Relaxed structures: Im-3m Mo(100) on P63/mmc BaNiO3(10-10)

8 cells of Mo(100) on 3 of BaNiO3(10-10), with [02-1] along [1-213]; the film is strained by +5.0% and −3.6% in the plane and −0.2% along its normal. The learned potential PET-MAD placed the film on the substrate, for up to three pairs of terminations. DFT then relaxed up to 6 Å on each side of the interface, with the rest of the substrate held and the rest of the film rigid, and the same atoms of each slab alone.

The interface (Ba30Mo64Ni30O90), relaxed in r2SCAN+rVV10:
214
Lattice="4.7635 5.6156 0 -9.5271 5.6156 0 0 0 50.4" pbc="T T F"
Ba -1.194 2.812 7.397
O -5.953 5.616 7.389
O -1.189 5.616 7.389
O 3.574 5.616 7.389
Ba -5.957 8.428 7.397
Ba -1.194 8.428 7.397
O -3.57 4.341 8.119
O 1.194 4.341 8.119
O -8.333 6.89 8.118
O -3.569 6.89 8.118
O 1.195 6.89 8.118
O -3.57 9.957 8.119
Ni -9.518 5.617 8.8
Ni -7.149 5.617 8.801
Ni -4.755 5.617 8.8
Ni -2.386 5.617 8.801
Ni 0.009 5.617 8.8
Ni 2.378 5.617 8.801
O -1.187 1.259 9.531
O -5.951 4.358 9.531
O -1.188 4.358 9.531
O 3.576 4.358 9.531
O -5.951 6.875 9.531
O -1.187 6.875 9.531
O -8.332 5.618 10.268
O -3.568 5.618 10.268
O 1.195 5.618 10.268
Ba -3.576 2.808 10.508
Ba 1.188 2.808 10.508
Ba -3.576 8.423 10.508
Ba -5.954 5.616 12.104
Ba -1.191 5.616 12.104
Ba 3.573 5.616 12.104
O -1.191 2.808 12.284
O -5.954 8.423 12.284
O -1.191 8.423 12.284
O 1.191 1.559 13.005
O -3.573 4.057 13.005
O 1.191 4.057 13.005
O -3.573 7.175 13.005
O 1.191 7.175 13.005
O -3.573 9.672 13.005
Ni -4.764 2.808 13.726
Ni -2.382 2.808 13.726
Ni 0 2.808 13.726
Ni 2.382 2.808 13.726
Ni -4.764 8.423 13.726
Ni -2.382 8.423 13.726
O -1.191 1.559 14.447
O -5.954 4.057 14.447
O -1.191 4.057 14.447
O -5.954 7.175 14.447
O -1.191 7.175 14.447
O -5.954 9.672 14.447
O -3.573 2.808 15.168
O 1.191 2.808 15.168
O -3.573 8.423 15.168
Ba -8.336 5.616 15.347
Ba -3.573 5.616 15.347
Ba 1.191 5.616 15.347
Ba -1.191 2.808 16.968
Ba -5.954 8.423 16.968
Ba -1.191 8.423 16.968
O -5.954 5.616 17.147
O -1.191 5.616 17.147
O 3.573 5.616 17.147
O -3.573 4.367 17.868
O 1.191 4.367 17.868
O -8.336 6.864 17.868
O -3.573 6.864 17.868
O 1.191 6.864 17.868
O -3.573 9.982 17.868
Ni 0 0 18.589
Ni -7.145 5.616 18.589
Ni -4.763 5.616 18.589
Ni -2.382 5.616 18.589
Ni 0 5.616 18.589
Ni 2.382 5.616 18.589
O -1.191 1.249 19.31
O -5.954 4.367 19.31
O -1.191 4.367 19.31
O 3.573 4.367 19.31
O -5.954 6.864 19.31
O -1.191 6.864 19.31
O -8.336 5.616 20.031
O -3.573 5.616 20.031
O 1.191 5.616 20.031
Ba -3.573 2.808 20.21
Ba 1.191 2.808 20.21
Ba -3.573 8.423 20.21
Ba -5.954 5.616 21.831
Ba -1.191 5.616 21.831
Ba 3.573 5.616 21.831
O -1.191 2.808 22.01
O -5.954 8.423 22.01
O -1.191 8.423 22.01
O 1.191 1.559 22.731
O -3.573 4.057 22.731
O 1.191 4.057 22.731
O -3.573 7.175 22.731
O 1.191 7.175 22.731
O -3.573 9.672 22.731
Ni -4.764 2.808 23.452
Ni -2.382 2.808 23.452
Ni 0 2.808 23.452
Ni 2.382 2.808 23.452
Ni -4.764 8.423 23.452
Ni -2.382 8.423 23.452
O -1.191 1.559 24.173
O -5.954 4.057 24.173
O -1.191 4.057 24.173
O -5.954 7.175 24.173
O -1.191 7.175 24.173
O -5.954 9.672 24.173
O -3.573 2.808 24.894
O 1.191 2.808 24.894
Ba -8.404 5.549 24.922
O -3.573 8.423 24.894
Ba 1.185 5.598 25.021
Ba -3.477 5.651 25.024
Ba -1.1 8.936 26.653
Ba -1.148 2.729 26.765
Ba -6.034 8.51 26.97
O -3.648 9.796 27.226
O 1.059 4.569 27.335
O -3.662 4.537 27.358
Ni -8.139 5.79 27.992
Ni 0.047 5.967 27.986
O -6.357 5.533 28.114
Ni -2.715 5.905 28.112
O 1.607 6.988 28.186
O -1.32 4.768 28.256
O -4.229 6.996 28.267
O 4.14 5.937 28.442
O -1.349 7.174 28.455
O 1.388 1.837 28.671
Ni -5.353 6.214 29.497
Ni 2.647 6.214 29.549
Ba -3.702 3.364 29.646
Ba -3.137 8.876 29.659
Ba 0.669 3.956 29.832
Ni 0.287 1.005 29.873
O -6.508 5.562 30.874
O 1.356 6.273 30.945
O -4.151 6.679 30.94
O 3.906 5.698 31
O -1.011 8.35 31.056
O -1.619 3.216 31.311
O 0.75 1.9 31.416
O -6.471 8.942 31.365
Mo -5.269 9.922 32.546
Mo -0.872 1.432 32.589
Mo -6.541 5.568 32.678
Mo 0.857 6.002 32.717
Mo -3.686 6.853 32.702
Mo 1.911 2.654 32.789
Mo -2.083 4.155 32.831
Mo -0.764 8.357 32.803
Mo -4.41 4.873 34.214
Mo -2.798 9.1 34.181
Mo -3.171 2.168 34.291
Mo -0.156 3.603 34.315
Mo 2.695 4.953 34.283
Mo -8.614 6.272 34.328
Mo -1.465 6.326 34.264
Mo -5.642 7.643 34.307
Mo -4.748 9.811 35.829
Mo -1.123 1.422 35.852
Mo 1.842 2.789 35.891
Mo -2.324 4.229 35.892
Mo -6.507 5.57 35.867
Mo 0.623 5.638 35.884
Mo -3.543 6.997 35.852
Mo -0.59 8.421 35.879
Mo -3.224 2.12 37.385
Mo -0.246 3.515 37.393
Mo -4.442 4.899 37.369
Mo 2.714 4.917 37.393
Mo -8.602 6.3 37.407
Mo -1.452 6.323 37.386
Mo -5.623 7.713 37.395
Mo -2.673 9.11 37.365
Mo -1.159 1.397 38.978
Mo 1.818 2.801 38.978
Mo -2.35 4.205 38.978
Mo -6.518 5.609 38.978
Mo 0.627 5.609 38.978
Mo -3.541 7.013 38.978
Mo -0.564 8.417 38.978
Mo -4.732 9.821 38.978
Mo -3.241 2.102 40.508
Mo -0.264 3.506 40.508
Mo -4.432 4.909 40.508
Mo 2.713 4.909 40.508
Mo -8.6 6.313 40.508
Mo -1.455 6.313 40.508
Mo -5.623 7.717 40.508
Mo -2.646 9.121 40.508
Mo -1.158 1.399 42.162
Mo 1.819 2.803 42.162
Mo -2.349 4.207 42.162
Mo -6.517 5.611 42.162
Mo 0.628 5.611 42.162
Mo -3.54 7.015 42.162
Mo -0.562 8.419 42.162
Mo -4.731 9.823 42.162
Mo -3.237 2.101 43.508
Mo -0.26 3.505 43.508
Mo -4.428 4.909 43.508
Mo 2.717 4.909 43.508
Mo -8.596 6.313 43.508
Mo -1.451 6.313 43.508
Mo -5.619 7.717 43.508
Mo -2.642 9.12 43.508

The strained slab of Im-3m Mo(100) alone (Mo64), relaxed in r2SCAN+rVV10:
64
Lattice="4.7635 5.6156 0 -9.5271 5.6156 0 0 0 24" pbc="T T F"
Mo -0.905 0.566 6.679
Mo -2.369 2.986 6.698
Mo 0.851 4.541 6.71
Mo -6.346 4.708 6.698
Mo -3.385 5.903 6.731
Mo -7.81 7.13 6.679
Mo -0.57 7.403 6.731
Mo -4.801 8.772 6.71
Mo -0.173 2.48 8.11
Mo -4.357 3.848 8.075
Mo 2.788 3.848 8.097
Mo -8.541 5.215 8.11
Mo -1.359 5.254 8.055
Mo 1.554 6.612 8.066
Mo -5.504 6.698 8.066
Mo -2.592 8.056 8.055
Mo -2.286 3.145 9.704
Mo -6.428 4.55 9.704
Mo 0.708 4.56 9.734
Mo -3.448 5.95 9.71
Mo 3.686 5.969 9.694
Mo -7.637 7.341 9.693
Mo -0.503 7.36 9.71
Mo -4.659 8.751 9.734
Mo -0.18 2.45 11.229
Mo -4.357 3.848 11.228
Mo 2.788 3.848 11.227
Mo -8.535 5.246 11.229
Mo -1.375 5.25 11.222
Mo -5.544 6.655 11.22
Mo 1.593 6.657 11.22
Mo -2.576 8.062 11.222
Mo -2.273 3.146 12.831
Mo -6.441 4.55 12.831
Mo 0.704 4.55 12.831
Mo -3.464 5.954 12.831
Mo 3.681 5.954 12.831
Mo -7.632 7.358 12.831
Mo -0.487 7.358 12.831
Mo -4.655 8.762 12.831
Mo -0.188 2.446 14.36
Mo -4.356 3.85 14.36
Mo 2.79 3.85 14.36
Mo -8.524 5.254 14.36
Mo -1.378 5.254 14.36
Mo -5.546 6.658 14.36
Mo 1.599 6.658 14.36
Mo -2.569 8.062 14.36
Mo -2.272 3.148 16.014
Mo -6.44 4.552 16.014
Mo 0.705 4.552 16.014
Mo -3.463 5.956 16.014
Mo 3.682 5.956 16.014
Mo -7.631 7.36 16.014
Mo -0.486 7.36 16.014
Mo -4.654 8.764 16.014
Mo -0.184 2.446 17.36
Mo -4.352 3.85 17.36
Mo 2.794 3.85 17.36
Mo -8.52 5.254 17.36
Mo -1.374 5.254 17.36
Mo -5.543 6.658 17.36
Mo 1.603 6.658 17.36
Mo -2.565 8.062 17.36
